Relaxed structures: Fm-3m CaF2(110) on F-43m CuBr(110)

1 cell of CaF2(110) on 1 of CuBr(110), with [1-10] along [1-10]; the film is strained by +3.6% and +3.6% in the plane and −3.2% along its normal. The learned potential PET-MAD placed the film on the substrate, for up to three pairs of terminations. DFT then relaxed up to 6 Å on each side of the interface, with the rest of the substrate held and the rest of the film rigid, and the same atoms of each slab alone.

The interface (12 Br, 10 Ca, 12 Cu and 20 F atoms), relaxed in r2SCAN+rVV10:
54
Lattice="3.9765 0 0 0 5.6236 0 0 0 56" pbc="T T F"
Br 0.022 3.847 7.572
Cu 2.013 3.304 8.837
Cu 0.018 5.019 9.615
Br 2.004 1.003 9.717
Cu 1.993 2.685 11.397
Br 0.005 4.041 11.819
Cu 0 0 13.65
Br 1.988 1.406 13.65
Cu 1.988 2.812 15.638
Br 0 4.218 15.638
Cu 0 0 17.627
Br 1.988 1.406 17.627
Cu 1.988 2.812 19.615
Br 0 4.218 19.615
Cu 0 0 21.603
Br 1.988 1.406 21.603
Cu 1.988 2.812 23.591
Br 0 4.218 23.591
Br 1.974 1.356 25.54
Cu 3.964 5.572 25.63
Cu 1.946 2.765 27.502
Br 3.937 4.166 27.611
Br 1.936 1.331 29.462
Cu 3.923 5.589 29.564
F 3.918 4.767 31.471
Ca 1.93 3.284 31.758
F 3.918 2.182 31.881
Ca 3.918 0.53 33.456
F 1.93 4.728 33.47
F 1.93 1.841 33.561
F 3.917 4.711 35.333
F 3.917 1.941 35.367
Ca 1.928 3.31 35.374
Ca 3.916 0.5 37.211
F 1.928 1.882 37.212
F 1.928 4.741 37.211
F 3.916 1.93 39.068
Ca 1.927 3.312 39.068
F 3.916 4.694 39.068
Ca 3.916 0.5 40.925
F 1.928 1.882 40.925
F 1.928 4.741 40.924
F 3.916 1.93 42.781
Ca 1.927 3.312 42.782
F 3.916 4.694 42.782
Ca 3.915 0.5 44.606
F 1.927 1.885 44.649
F 1.928 4.738 44.649
F 3.921 1.938 46.47
F 3.921 4.686 46.471
Ca 1.93 3.312 46.591
Ca 3.917 0.5 48.181
F 1.929 1.795 48.363
F 1.929 4.829 48.37

The strained slab of Fm-3m CaF2(110) alone (10 Ca and 20 F atoms), relaxed in r2SCAN+rVV10:
30
Lattice="3.9765 0 0 0 5.6236 0 0 0 30.24" pbc="T T F"
F 3.914 1.993 6.767
F 3.914 4.583 6.768
Ca 1.926 3.288 6.93
Ca 3.913 0.476 8.531
F 1.926 1.851 8.642
F 1.926 4.724 8.642
F 3.913 1.903 10.468
Ca 1.925 3.288 10.507
F 3.913 4.672 10.468
Ca 3.913 0.476 12.334
F 1.925 1.858 12.334
F 1.925 4.717 12.334
F 3.913 1.905 14.19
Ca 1.924 3.287 14.191
F 3.913 4.67 14.191
Ca 3.913 0.476 16.047
F 1.925 1.858 16.048
F 1.925 4.717 16.047
F 3.913 1.905 17.904
Ca 1.924 3.287 17.904
F 3.913 4.67 17.904
Ca 3.912 0.476 19.729
F 1.924 1.861 19.771
F 1.925 4.714 19.772
F 3.918 1.914 21.592
F 3.918 4.662 21.593
Ca 1.927 3.288 21.713
Ca 3.913 0.476 23.303
F 1.926 1.771 23.486
F 1.925 4.805 23.493
